Relaxed structures: P42/n Nb3Si(100) on Fm-3m Cu(100)

1 cell of Nb3Si(100) on 8 of Cu(100), with [001] along [011]; the film is strained by −1.1% and −2.8% in the plane and +2.0% along its normal. The learned potential PET-MAD placed the film on the substrate, for up to three pairs of terminations. DFT then relaxed up to 6 Å on each side of the interface, with the rest of the substrate held and the rest of the film rigid, and the same atoms of each slab alone.

The interface (56 Cu, 36 Nb and 12 Si atoms), relaxed in r2SCAN+rVV10:
104
Lattice="5.0479 0 0 0 10.0957 0 0 0 40.32" pbc="T T F"
Cu 0 2.523 6.713
Cu 2.524 2.523 6.713
Cu 0 5.047 6.713
Cu 2.524 5.047 6.713
Cu 0 7.571 6.713
Cu 2.524 7.571 6.713
Cu 0 10.095 6.713
Cu 2.524 10.095 6.713
Cu 1.261 1.261 8.431
Cu 3.785 1.261 8.431
Cu 1.261 3.784 8.431
Cu 3.785 3.784 8.431
Cu 1.261 6.308 8.431
Cu 3.785 6.308 8.431
Cu 1.261 8.832 8.431
Cu 3.785 8.832 8.431
Cu 0.001 0.001 10.208
Cu 2.525 0.001 10.208
Cu 0.001 2.525 10.208
Cu 2.525 2.525 10.208
Cu 0.001 5.049 10.208
Cu 2.525 5.049 10.208
Cu 0.001 7.573 10.208
Cu 2.525 7.573 10.208
Cu 1.262 1.262 11.962
Cu 3.786 1.262 11.962
Cu 1.262 3.786 11.962
Cu 3.786 3.786 11.962
Cu 1.262 6.31 11.962
Cu 3.786 6.31 11.962
Cu 1.262 8.834 11.962
Cu 3.786 8.834 11.962
Cu 2.47 5.106 13.748
Cu 5.022 5.097 13.723
Cu 2.615 7.545 13.727
Cu 0.075 7.561 13.75
Cu 5.033 10.05 13.707
Cu 2.528 10.064 13.688
Cu 2.465 2.534 13.771
Cu 5 2.525 13.755
Cu 3.679 1.154 15.435
Cu 1.448 8.723 15.407
Cu 1.162 1.092 15.473
Cu 1.126 3.9 15.48
Cu 3.695 3.939 15.451
Cu 3.898 6.434 15.549
Cu 3.985 8.859 15.697
Cu 1.317 6.276 15.82
Cu 2.325 2.563 16.936
Cu 4.825 2.473 16.98
Cu 2.546 7.715 17.374
Cu 0.697 9.645 17.379
Cu 3.236 5.288 17.49
Cu 3.328 0.525 17.865
Cu 0.893 4.362 18.049
Cu 5.008 7.232 18.137
Nb 0.952 1.505 19.054
Nb 3.374 3.317 19.129
Si 4.595 9.407 19.432
Nb 2.055 8.849 19.656
Si 4.672 5.44 19.793
Nb 2.126 6.11 19.809
Nb 3.461 1.363 20.738
Nb 0.879 3.324 20.825
Nb 4.477 7.566 21.203
Nb 0.823 0.228 21.771
Nb 3.346 4.441 21.931
Si 1.918 7.663 21.916
Si 2.16 2.189 22.826
Nb 0.715 5.509 22.764
Nb 3.237 9.583 23.001
Nb 4.654 2.277 23.469
Nb 3.157 6.619 23.98
Nb 0.632 8.424 24.067
Si 4.427 4.494 24.704
Nb 1.939 3.869 24.856
Nb 1.942 0.976 25.101
Si 4.428 0.349 25.255
Nb 0.628 6.498 25.874
Nb 3.146 8.315 25.973
Nb 4.663 2.573 26.491
Nb 3.235 5.317 26.953
Si 2.163 2.667 27.131
Nb 0.712 9.425 27.194
Nb 3.353 0.467 27.971
Si 1.904 7.228 28.034
Nb 0.831 4.576 28.212
Nb 4.458 7.356 28.695
Nb 0.874 1.532 29.172
Nb 3.42 3.426 29.282
Si 4.572 9.544 30.026
Nb 2.04 8.898 30.114
Nb 2.152 6.051 30.334
Si 4.714 5.421 30.386
Nb 3.364 1.562 31.037
Nb 0.879 3.249 31.081
Nb 4.523 7.554 31.744
Nb 0.808 0.324 32.132
Nb 3.388 4.404 32.277
Si 1.977 7.653 32.535
Nb 0.832 5.124 32.906
Nb 3.335 9.931 32.972
Si 2.106 2.331 33.349
Nb 4.628 2.42 33.686

The strained slab of P42/n Nb3Si(100) alone (36 Nb and 12 Si atoms), relaxed in r2SCAN+rVV10:
48
Lattice="5.0479 0 0 0 10.0957 0 0 0 28" pbc="T T F"
Nb 1.186 1.225 6.693
Nb 3.528 3.372 6.759
Si 4.47 9.448 6.956
Nb 1.924 8.871 7.262
Si 4.793 5.414 7.576
Nb 2.244 5.965 7.737
Nb 3.491 1.417 8.313
Nb 0.907 3.199 8.34
Nb 4.433 7.603 8.818
Nb 0.836 0.211 9.359
Si 1.866 7.729 9.538
Nb 3.371 4.363 9.588
Si 2.154 2.164 10.44
Nb 0.715 5.505 10.387
Nb 3.239 9.587 10.617
Nb 4.661 2.251 11.08
Nb 3.149 6.601 11.563
Nb 0.62 8.413 11.7
Si 4.431 4.478 12.323
Nb 1.942 3.853 12.475
Nb 1.946 0.961 12.719
Si 4.431 0.334 12.873
Nb 0.632 6.482 13.492
Nb 3.149 8.3 13.591
Nb 4.666 2.558 14.11
Nb 3.239 5.301 14.571
Si 2.167 2.651 14.749
Nb 0.716 9.409 14.812
Nb 3.357 0.451 15.59
Si 1.907 7.212 15.652
Nb 0.834 4.56 15.83
Nb 4.462 7.34 16.314
Nb 0.878 1.517 16.791
Nb 3.424 3.41 16.9
Si 4.576 9.528 17.645
Nb 2.043 8.883 17.732
Si 4.717 5.406 18.004
Nb 2.156 6.035 17.952
Nb 3.367 1.546 18.656
Nb 0.883 3.233 18.7
Nb 4.527 7.538 19.362
Nb 0.811 0.308 19.75
Nb 3.391 4.389 19.895
Si 1.98 7.638 20.154
Nb 0.836 5.108 20.524
Nb 3.339 9.915 20.59
Si 2.11 2.315 20.968
Nb 4.631 2.404 21.304

The interface (56 Cu, 36 Nb and 12 Si atoms), relaxed in r2SCAN+rVV10:
104
Lattice="5.0479 0 0 0 10.0957 0 0 0 40.32" pbc="T T F"
Cu 0 2.523 6.732
Cu 2.524 2.523 6.732
Cu 0 5.047 6.732
Cu 2.524 5.047 6.732
Cu 0 7.571 6.732
Cu 2.524 7.571 6.732
Cu 0 10.095 6.732
Cu 2.524 10.095 6.732
Cu 1.261 1.261 8.45
Cu 3.785 1.261 8.45
Cu 1.261 3.784 8.45
Cu 3.785 3.784 8.45
Cu 1.261 6.308 8.45
Cu 3.785 6.308 8.45
Cu 1.261 8.832 8.45
Cu 3.785 8.832 8.45
Cu 0.001 0.001 10.228
Cu 2.525 0.001 10.228
Cu 0.001 2.525 10.228
Cu 2.525 2.525 10.228
Cu 0.001 5.049 10.228
Cu 2.525 5.049 10.228
Cu 0.001 7.573 10.228
Cu 2.525 7.573 10.228
Cu 1.262 1.262 11.982
Cu 3.786 1.262 11.982
Cu 1.262 3.786 11.982
Cu 3.786 3.786 11.982
Cu 1.262 6.31 11.982
Cu 3.786 6.31 11.982
Cu 1.262 8.834 11.982
Cu 3.786 8.834 11.982
Cu 0.058 -0.001 13.733
Cu 2.495 2.513 13.703
Cu 5.04 2.526 13.702
Cu 5.012 5.039 13.743
Cu 2.479 5.055 13.723
Cu 0.021 7.572 13.802
Cu 2.539 7.583 13.839
Cu 2.562 10.084 13.763
Cu 3.932 1.285 15.444
Cu 3.574 3.754 15.448
Cu 1.037 3.712 15.548
Cu 1.272 6.207 15.525
Cu 1.4 1.341 15.559
Cu 3.822 6.211 15.577
Cu 3.898 8.901 15.558
Cu 1.248 8.961 15.623
Cu 2.583 7.627 17.029
Cu 2.663 0.2 17.294
Cu 2.043 4.72 17.43
Cu 4.59 4.678 17.427
Cu 0.148 0.575 17.517
Cu 3.302 2.463 17.452
Cu 0.253 7.091 17.518
Si 4.068 8.829 18.484
Cu 0.625 2.814 18.632
Nb 3.139 6.331 19.103
Nb 1.554 8.919 19.238
Nb 3.195 3.542 19.721
Nb 0.604 5.404 19.817
Si 1.708 1.347 20.113
Nb 4.176 0.722 20.256
Nb 4.298 7.969 21
Si 1.807 7.294 21.157
Nb 0.568 3.272 21.549
Nb 3.083 5.151 21.779
Nb 1.553 9.686 22.112
Nb 2.967 2.162 22.579
Si 4.039 9.753 22.795
Nb 0.46 6.241 22.992
Si 4.346 4.006 23.742
Nb 2.862 7.51 23.717
Nb 0.343 1.453 23.959
Nb 1.772 4.179 24.392
Nb 0.26 8.531 24.903
Nb 2.784 0.26 25.006
Si 1.536 6.403 25.628
Nb 4.096 5.778 25.781
Nb 4.099 2.885 26.025
Si 1.537 2.259 26.179
Nb 2.785 8.407 26.798
Nb 0.255 0.129 26.897
Nb 1.772 4.483 27.416
Nb 0.344 7.226 27.877
Nb 2.869 1.238 28.118
Si 4.32 4.576 28.055
Nb 0.464 2.39 28.861
Si 4.072 9.116 28.969
Nb 2.981 6.493 29.153
Nb 1.585 9.211 29.637
Nb 3.056 3.507 30.104
Nb 0.547 5.303 30.206
Si 1.782 1.37 30.803
Nb 4.263 0.749 30.925
Nb 4.237 7.976 31.341
Si 1.723 7.332 31.428
Nb 0.5 3.245 32.009
Nb 3.098 5.204 32.064
Nb 1.636 9.641 32.635
Nb 3.095 2.306 32.868
Nb 0.503 5.899 33.193
Si 4.135 9.836 33.372
Nb 3.07 7.401 33.686

The strained slab of P42/n Nb3Si(100) alone (36 Nb and 12 Si atoms), relaxed in r2SCAN+rVV10:
48
Lattice="5.0479 0 0 0 10.0957 0 0 0 28.8" pbc="T T F"
Si 4.15 8.88 6.788
Nb 3.176 6.41 7.291
Nb 1.653 9 7.533
Nb 3.248 3.409 8.158
Nb 0.455 5.448 8.186
Si 1.656 1.325 8.53
Nb 4.149 0.664 8.676
Nb 4.341 7.944 9.253
Si 1.837 7.264 9.37
Nb 0.557 3.343 9.838
Nb 3.081 5.128 10.02
Nb 1.572 9.561 10.457
Nb 2.973 2.131 10.894
Si 4.053 9.704 11.121
Nb 0.474 6.257 11.267
Si 4.336 4.019 12.034
Nb 2.886 7.452 12.004
Nb 0.354 1.439 12.228
Nb 1.778 4.167 12.688
Nb 0.265 8.519 13.199
Nb 2.79 0.248 13.302
Si 1.542 6.392 13.925
Nb 4.101 5.767 14.077
Nb 4.104 2.874 14.321
Si 1.542 2.247 14.475
Nb 2.791 8.396 15.094
Nb 0.26 0.117 15.193
Nb 1.777 4.471 15.712
Nb 0.35 7.215 16.173
Nb 2.875 1.227 16.414
Si 4.326 4.565 16.351
Nb 0.47 2.378 17.157
Si 4.077 9.104 17.265
Nb 2.986 6.482 17.449
Nb 1.59 9.199 17.933
Nb 3.062 3.495 18.4
Nb 0.552 5.291 18.503
Si 1.788 1.359 19.1
Nb 4.268 0.738 19.222
Nb 4.242 7.964 19.637
Si 1.728 7.32 19.724
Nb 0.505 3.233 20.305
Nb 3.103 5.192 20.36
Nb 1.641 9.629 20.931
Nb 3.1 2.294 21.165
Nb 0.508 5.887 21.49
Si 4.14 9.825 21.668
Nb 3.075 7.389 21.982

The interface (56 Cu, 36 Nb and 12 Si atoms), relaxed in r2SCAN+rVV10:
104
Lattice="5.0479 0 0 0 10.0957 0 0 0 40.32" pbc="T T F"
Cu 0 2.523 6.9
Cu 2.524 2.523 6.9
Cu 0 5.047 6.9
Cu 2.524 5.047 6.9
Cu 0 7.571 6.9
Cu 2.524 7.571 6.9
Cu 0 10.095 6.9
Cu 2.524 10.095 6.9
Cu 1.261 1.261 8.618
Cu 3.785 1.261 8.618
Cu 1.261 3.784 8.618
Cu 3.785 3.784 8.618
Cu 1.261 6.308 8.618
Cu 3.785 6.308 8.618
Cu 1.261 8.832 8.618
Cu 3.785 8.832 8.618
Cu 0.001 0.001 10.396
Cu 2.525 0.001 10.396
Cu 0.001 2.525 10.396
Cu 2.525 2.525 10.396
Cu 0.001 5.049 10.396
Cu 2.525 5.049 10.396
Cu 0.001 7.573 10.396
Cu 2.525 7.573 10.396
Cu 1.262 1.262 12.15
Cu 3.786 1.262 12.15
Cu 1.262 3.786 12.15
Cu 3.786 3.786 12.15
Cu 1.262 6.31 12.15
Cu 3.786 6.31 12.15
Cu 1.262 8.834 12.15
Cu 3.786 8.834 12.15
Cu 2.56 2.501 13.932
Cu 5.044 2.519 13.941
Cu 0.001 5.053 13.895
Cu 2.578 5.066 13.886
Cu 2.529 7.576 13.884
Cu 4.997 7.571 13.91
Cu 2.51 10.088 13.949
Cu 4.997 0 13.961
Cu 1.365 3.831 15.574
Cu 1.284 6.332 15.553
Cu 1.19 8.767 15.646
Cu 1.241 1.25 15.688
Cu 3.83 3.873 15.724
Cu 3.747 1.265 15.84
Cu 3.798 6.29 15.843
Cu 3.674 8.732 15.763
Cu 0.109 2.69 17.282
Cu 0.561 5.13 17.43
Cu 4.997 9.736 17.444
Cu 2.352 10.041 17.449
Cu 2.168 7.446 17.528
Cu 2.522 2.947 17.589
Cu 4.778 7.314 17.931
Cu 3.158 5.255 18.253
Nb 4.056 1.318 19.054
Si 1.529 1.431 19.198
Nb 3.158 8.655 19.609
Nb 0.47 3.93 19.667
Si 1.718 6.344 19.913
Nb 0.586 9.152 20.068
Nb 2.964 3.342 20.458
Nb 4.285 6.23 20.756
Nb 2.94 0.459 21.519
Nb 0.465 2.082 21.597
Si 4.228 8.389 22.113
Nb 1.733 7.72 22.268
Nb 1.827 4.933 22.422
Si 4.349 4.253 22.5
Nb 0.431 0.248 23.333
Nb 2.972 2.189 23.415
Nb 4.469 6.457 23.841
Nb 3.051 9.221 24.367
Si 1.979 6.571 24.545
Nb 0.528 3.233 24.608
Si 1.72 1.036 25.448
Nb 3.169 4.371 25.386
Nb 0.647 8.48 25.626
Nb 4.269 1.123 26.088
Nb 0.735 5.479 26.603
Nb 3.255 7.305 26.705
Si 4.5 3.352 27.325
Nb 1.94 2.728 27.478
Nb 1.943 9.93 27.724
Si 4.505 9.302 27.878
Nb 3.257 5.359 28.496
Nb 0.727 7.173 28.611
Nb 4.295 1.432 29.097
Nb 0.636 4.171 29.58
Si 1.751 1.524 29.722
Nb 3.168 8.284 29.812
Si 1.987 6.059 30.639
Nb 0.532 9.412 30.587
Nb 3.07 3.475 30.808
Nb 4.477 6.212 31.352
Nb 2.99 0.464 31.775
Nb 0.464 2.246 31.864
Nb 1.658 7.777 32.507
Si 4.164 8.383 32.627
Nb 1.958 4.867 32.888
Si 4.455 4.34 33.125
Nb 0.459 0.317 33.415
Nb 2.966 2.278 33.499

The strained slab of P42/n Nb3Si(100) alone (36 Nb and 12 Si atoms), relaxed in r2SCAN+rVV10:
48
Lattice="5.0479 0 0 0 10.0957 0 0 0 28" pbc="T T F"
Nb 4.245 1.303 6.657
Si 1.714 1.38 7.004
Nb 0.532 3.871 7.43
Nb 3.027 8.63 7.436
Si 1.888 6.124 7.844
Nb 0.471 9.362 8.061
Nb 3.034 3.343 8.232
Nb 4.384 6.245 8.582
Nb 2.967 0.447 9.27
Nb 0.492 2.088 9.339
Si 4.182 8.357 9.96
Nb 1.692 7.733 10.06
Si 4.351 4.24 10.31
Nb 1.823 4.893 10.27
Nb 0.42 0.263 11.115
Nb 2.976 2.157 11.197
Nb 4.452 6.426 11.668
Nb 3.036 9.214 12.17
Si 1.964 6.564 12.348
Nb 0.513 3.226 12.411
Nb 3.154 4.364 13.189
Si 1.704 1.029 13.251
Nb 0.631 8.473 13.429
Nb 4.253 1.116 13.891
Nb 0.72 5.472 14.406
Nb 3.239 7.298 14.508
Si 4.485 3.345 15.128
Nb 1.924 2.721 15.281
Nb 1.927 9.923 15.527
Si 4.49 9.295 15.682
Nb 3.241 5.352 16.299
Nb 0.711 7.167 16.414
Nb 4.279 1.425 16.9
Nb 0.621 4.165 17.383
Si 1.736 1.517 17.525
Nb 3.153 8.277 17.615
Si 1.971 6.052 18.442
Nb 0.516 9.405 18.39
Nb 3.054 3.468 18.611
Nb 4.461 6.205 19.155
Nb 2.974 0.457 19.578
Nb 0.448 2.24 19.667
Nb 1.643 7.77 20.311
Si 4.148 8.376 20.431
Nb 1.942 4.86 20.692
Si 4.439 4.333 20.929
Nb 0.443 0.31 21.219
Nb 2.95 2.271 21.302
